Relaxed structures from a DFT study of SiCl4 adsorbed on Mo(321)

They can include metastable forms and reference structures, such as a clean host or a free molecule. Learned potentials proposed many of the starting structures, and made any amorphous part.

A slab (Cl4Mo66Si), relaxed in rev-vdW-DF2 with the first 30 atoms held:
71
Lattice="9.9571 0 0 -1.9914 11.1768 0 0 0 27.5" pbc="T T F"
Mo 0 0 6
Mo 7.966 1.863 6
Mo 5.974 3.726 6
Mo 3.983 5.588 6
Mo 1.991 7.451 6
Mo 0 9.314 6
Mo 2.987 0.532 6.841
Mo 0.996 2.395 6.841
Mo 8.961 4.258 6.841
Mo 6.97 6.121 6.841
Mo 4.978 7.983 6.841
Mo 2.987 9.846 6.841
Mo 5.974 1.065 7.683
Mo 3.983 2.927 7.683
Mo 1.991 4.79 7.683
Mo 0 6.653 7.683
Mo 7.966 8.516 7.683
Mo 5.974 10.379 7.683
Mo 8.961 1.597 8.525
Mo 6.97 3.46 8.525
Mo 4.978 5.322 8.525
Mo 2.987 7.185 8.525
Mo 0.996 9.048 8.525
Mo -0.996 10.911 8.525
Mo 3.983 0.266 9.366
Mo 1.991 2.129 9.366
Mo 0 3.992 9.366
Mo 7.966 5.854 9.366
Mo 5.974 7.717 9.366
Mo 3.983 9.58 9.366
Mo 6.993 0.794 10.216
Mo 5.003 2.656 10.216
Mo 3.009 4.516 10.217
Mo 1.015 6.375 10.218
Mo -0.976 8.238 10.219
Mo 6.993 10.106 10.215
Mo 0.04 1.305 11.068
Mo 8.011 3.173 11.07
Mo 6.018 5.033 11.071
Mo 4.022 6.891 11.067
Mo 2.028 8.748 11.07
Mo 0.038 10.613 11.069
Mo 3.027 1.841 11.899
Mo 1.034 3.705 11.907
Mo -0.96 5.572 11.899
Mo 6.997 7.433 11.882
Mo 5.01 9.3 11.902
Mo 3.023 11.16 11.905
Mo 7.994 0.523 12.769
Mo 6.011 2.384 12.769
Mo 4.02 4.239 12.774
Mo 2.009 6.088 12.789
Mo 0.011 7.953 12.776
Mo 7.984 9.827 12.76
Mo 0.968 1.074 13.479
Mo 8.953 2.967 13.492
Mo 6.969 4.831 13.484
Mo 4.949 6.677 13.469
Mo 2.953 8.535 13.472
Mo 0.962 10.393 13.483
Mo 3.966 1.57 14.224
Mo 1.996 3.402 14.234
Mo 7.959 7.153 14.234
Mo 5.921 9.052 14.205
Mo 3.958 10.896 14.223
Mo 0.075 5.249 14.294
Cl 0.552 5.761 16.808
Cl 7.85 7.833 16.752
Cl 1.023 9.132 16.871
Si -0.156 7.612 17.542
Cl -0.247 7.558 19.585

A slab (Cl4Mo66Si), relaxed in rev-vdW-DF2 with the first 30 atoms held:
71
Lattice="9.9571 0 0 -1.9914 11.1768 0 0 0 27.5" pbc="T T F"
Mo 0 0 6
Mo 7.966 1.863 6
Mo 5.974 3.726 6
Mo 3.983 5.588 6
Mo 1.991 7.451 6
Mo 0 9.314 6
Mo 2.987 0.532 6.841
Mo 0.996 2.395 6.841
Mo 8.961 4.258 6.841
Mo 6.97 6.121 6.841
Mo 4.978 7.983 6.841
Mo 2.987 9.846 6.841
Mo 5.974 1.065 7.683
Mo 3.983 2.927 7.683
Mo 1.991 4.79 7.683
Mo 0 6.653 7.683
Mo 7.966 8.516 7.683
Mo 5.974 10.379 7.683
Mo 8.961 1.597 8.525
Mo 6.97 3.46 8.525
Mo 4.978 5.322 8.525
Mo 2.987 7.185 8.525
Mo 0.996 9.048 8.525
Mo -0.996 10.911 8.525
Mo 3.983 0.266 9.366
Mo 1.991 2.129 9.366
Mo 0 3.992 9.366
Mo 7.966 5.854 9.366
Mo 5.974 7.717 9.366
Mo 3.983 9.58 9.366
Mo 6.98 0.8 10.204
Mo 4.996 2.666 10.217
Mo 3.004 4.523 10.239
Mo 1.02 6.377 10.222
Mo -0.981 8.24 10.192
Mo 6.982 10.104 10.227
Mo 0.035 1.322 11.031
Mo 8.006 3.174 11.076
Mo 6.009 5.031 11.053
Mo 4.031 6.901 11.077
Mo 2.034 8.767 11.065
Mo 0.036 10.629 11.072
Mo 4.983 0.002 11.873
Mo 3.021 1.832 11.912
Mo 1.041 3.706 11.922
Mo -0.963 5.563 11.917
Mo 6.99 7.425 11.899
Mo 5.021 9.331 11.893
Mo -0.034 7.988 12.7
Mo 7.957 9.851 12.736
Mo 7.96 0.535 12.754
Mo 6.025 2.402 12.752
Mo 4.017 4.217 12.796
Mo 2.068 6.102 12.843
Mo 0.961 1.077 13.493
Mo 8.961 2.842 13.469
Mo 6.971 4.805 13.535
Mo 5.002 6.685 13.47
Mo 3.003 8.557 13.49
Mo 1.005 10.311 13.567
Mo 4.025 1.528 14.216
Mo 1.923 3.524 14.281
Mo 0.028 5.242 14.266
Mo 7.933 7.288 14.271
Mo 6.008 9.01 14.277
Mo 3.967 10.973 14.307
Si 1.099 7.61 14.897
Cl 2.204 0.397 15.664
Cl 7.97 5.368 15.879
Cl 5.194 10.171 16.285
Cl 1.033 7.837 16.991

A slab (Cl4Mo66Si), relaxed in rev-vdW-DF2 with the first 30 atoms held:
71
Lattice="9.9571 0 0 -1.9914 11.1768 0 0 0 27.5" pbc="T T F"
Mo 0 0 6
Mo 7.966 1.863 6
Mo 5.974 3.726 6
Mo 3.983 5.588 6
Mo 1.991 7.451 6
Mo 0 9.314 6
Mo 2.987 0.532 6.841
Mo 0.996 2.395 6.841
Mo 8.961 4.258 6.841
Mo 6.97 6.121 6.841
Mo 4.978 7.983 6.841
Mo 2.987 9.846 6.841
Mo 5.974 1.065 7.683
Mo 3.983 2.927 7.683
Mo 1.991 4.79 7.683
Mo 0 6.653 7.683
Mo 7.966 8.516 7.683
Mo 5.974 10.379 7.683
Mo 8.961 1.597 8.525
Mo 6.97 3.46 8.525
Mo 4.978 5.322 8.525
Mo 2.987 7.185 8.525
Mo 0.996 9.048 8.525
Mo -0.996 10.911 8.525
Mo 3.983 0.266 9.366
Mo 1.991 2.129 9.366
Mo 0 3.992 9.366
Mo 7.966 5.854 9.366
Mo 5.974 7.717 9.366
Mo 3.983 9.58 9.366
Mo 6.992 0.792 10.214
Mo 5.002 2.657 10.216
Mo 3.011 4.518 10.216
Mo 1.019 6.38 10.218
Mo -0.978 8.238 10.219
Mo 6.99 10.102 10.217
Mo 0.037 1.298 11.07
Mo 8.008 3.167 11.064
Mo 6.018 5.034 11.07
Mo 4.029 6.895 11.074
Mo 2.03 8.754 11.07
Mo 0.038 10.611 11.074
Mo 3.022 1.843 11.904
Mo 1.036 3.702 11.898
Mo -0.954 5.571 11.907
Mo 7.003 7.435 11.902
Mo 5.005 9.299 11.883
Mo 3.017 11.164 11.901
Mo 7.988 0.514 12.765
Mo 6.004 2.381 12.769
Mo 4.019 4.244 12.77
Mo 2.029 6.1 12.775
Mo 0.018 7.951 12.796
Mo 7.978 9.808 12.781
Mo 0.96 1.077 13.482
Mo 8.937 2.935 13.479
Mo 6.965 4.817 13.477
Mo 4.97 6.69 13.488
Mo 2.955 8.545 13.461
Mo 0.951 10.402 13.482
Mo 3.953 1.577 14.225
Mo 1.974 3.431 14.223
Mo 0.014 5.27 14.23
Mo 5.962 9.024 14.23
Mo 3.927 10.925 14.207
Mo 8.013 7.099 14.291
Cl 5.7 9.496 16.809
Cl 7.988 7.043 16.919
Cl 4.694 6.285 17.077
Si 6.112 7.619 17.65
Cl 6.178 7.786 19.683

A slab (Cl4Mo66Si), relaxed in rev-vdW-DF2 with the first 30 atoms held:
71
Lattice="9.9571 0 0 -1.9914 11.1768 0 0 0 27.5" pbc="T T F"
Mo 0 0 6
Mo 7.966 1.863 6
Mo 5.974 3.726 6
Mo 3.983 5.588 6
Mo 1.991 7.451 6
Mo 0 9.314 6
Mo 2.987 0.532 6.841
Mo 0.996 2.395 6.841
Mo 8.961 4.258 6.841
Mo 6.97 6.121 6.841
Mo 4.978 7.983 6.841
Mo 2.987 9.846 6.841
Mo 5.974 1.065 7.683
Mo 3.983 2.927 7.683
Mo 1.991 4.79 7.683
Mo 0 6.653 7.683
Mo 7.966 8.516 7.683
Mo 5.974 10.379 7.683
Mo 8.961 1.597 8.525
Mo 6.97 3.46 8.525
Mo 4.978 5.322 8.525
Mo 2.987 7.185 8.525
Mo 0.996 9.048 8.525
Mo -0.996 10.911 8.525
Mo 3.983 0.266 9.366
Mo 1.991 2.129 9.366
Mo 0 3.992 9.366
Mo 7.966 5.854 9.366
Mo 5.974 7.717 9.366
Mo 3.983 9.58 9.366
Mo 6.99 0.787 10.219
Mo 5.002 2.655 10.215
Mo 3.01 4.52 10.216
Mo 1.02 6.382 10.216
Mo -0.974 8.241 10.217
Mo 6.989 10.101 10.218
Mo 0.037 1.297 11.071
Mo 8.004 3.162 11.069
Mo 6.015 5.031 11.068
Mo 4.028 6.898 11.07
Mo 2.035 8.758 11.071
Mo 0.039 10.617 11.067
Mo 3.018 1.849 11.902
Mo 1.031 3.708 11.905
Mo -0.956 5.567 11.899
Mo 7.009 7.431 11.907
Mo 5.014 9.297 11.899
Mo 3.014 11.159 11.882
Mo 7.977 0.501 12.776
Mo 5.993 2.376 12.76
Mo 4.011 4.249 12.769
Mo 2.028 6.11 12.769
Mo 0.038 7.965 12.774
Mo 7.983 9.814 12.79
Mo 0.961 1.084 13.472
Mo 8.928 2.942 13.482
Mo 6.943 4.8 13.479
Mo 4.97 6.693 13.492
Mo 2.986 8.556 13.484
Mo 0.966 10.403 13.469
Mo 3.929 1.6 14.206
Mo 1.967 3.445 14.223
Mo -0.017 5.295 14.224
Mo 7.971 7.128 14.234
Mo 3.976 10.878 14.234
Mo 6.048 8.975 14.294
Cl 5.864 0.391 16.75
Cl 6.52 9.479 16.811
Cl 9.002 1.67 16.88
Si 7.811 0.156 17.545
Cl 7.713 0.1 19.588

A slab (Cl4Mo66Si), relaxed in rev-vdW-DF2 with the first 30 atoms held:
71
Lattice="9.9571 0 0 -1.9914 11.1768 0 0 0 27.5" pbc="T T F"
Mo 0 0 6
Mo 7.966 1.863 6
Mo 5.974 3.726 6
Mo 3.983 5.588 6
Mo 1.991 7.451 6
Mo 0 9.314 6
Mo 2.987 0.532 6.841
Mo 0.996 2.395 6.841
Mo 8.961 4.258 6.841
Mo 6.97 6.121 6.841
Mo 4.978 7.983 6.841
Mo 2.987 9.846 6.841
Mo 5.974 1.065 7.683
Mo 3.983 2.927 7.683
Mo 1.991 4.79 7.683
Mo 0 6.653 7.683
Mo 7.966 8.516 7.683
Mo 5.974 10.379 7.683
Mo 8.961 1.597 8.525
Mo 6.97 3.46 8.525
Mo 4.978 5.322 8.525
Mo 2.987 7.185 8.525
Mo 0.996 9.048 8.525
Mo -0.996 10.911 8.525
Mo 3.983 0.266 9.366
Mo 1.991 2.129 9.366
Mo 0 3.992 9.366
Mo 7.966 5.854 9.366
Mo 5.974 7.717 9.366
Mo 3.983 9.58 9.366
Mo 6.99 0.788 10.217
Mo 5 2.655 10.214
Mo 3.01 4.52 10.216
Mo 1.02 6.381 10.216
Mo -0.972 8.243 10.218
Mo 6.988 10.101 10.219
Mo 0.038 1.297 11.073
Mo 8.003 3.161 11.07
Mo 6.016 5.031 11.065
Mo 4.027 6.897 11.07
Mo 2.038 8.758 11.074
Mo 0.039 10.617 11.07
Mo 3.017 1.851 11.901
Mo 1.03 3.706 11.904
Mo -0.956 5.564 11.898
Mo 7.012 7.434 11.907
Mo 5.012 9.298 11.901
Mo 3.014 11.162 11.883
Mo 7.978 0.495 12.78
Mo 5.996 2.377 12.765
Mo 4.013 4.244 12.77
Mo 2.027 6.108 12.77
Mo 0.038 7.963 12.775
Mo 7.984 9.813 12.796
Mo 0.952 1.089 13.482
Mo 8.925 2.94 13.482
Mo 6.945 4.799 13.479
Mo 4.974 6.683 13.479
Mo 2.98 8.554 13.488
Mo 0.965 10.407 13.462
Mo 3.927 1.611 14.207
Mo 1.962 3.441 14.225
Mo -0.017 5.293 14.222
Mo 7.981 7.132 14.23
Mo 3.973 10.885 14.231
Mo 6.026 8.963 14.291
Cl 5.724 0.208 16.804
Cl 6.068 8.972 16.918
Cl 2.792 8.166 17.163
Si 4.199 9.536 17.675
Cl 4.312 9.75 19.702
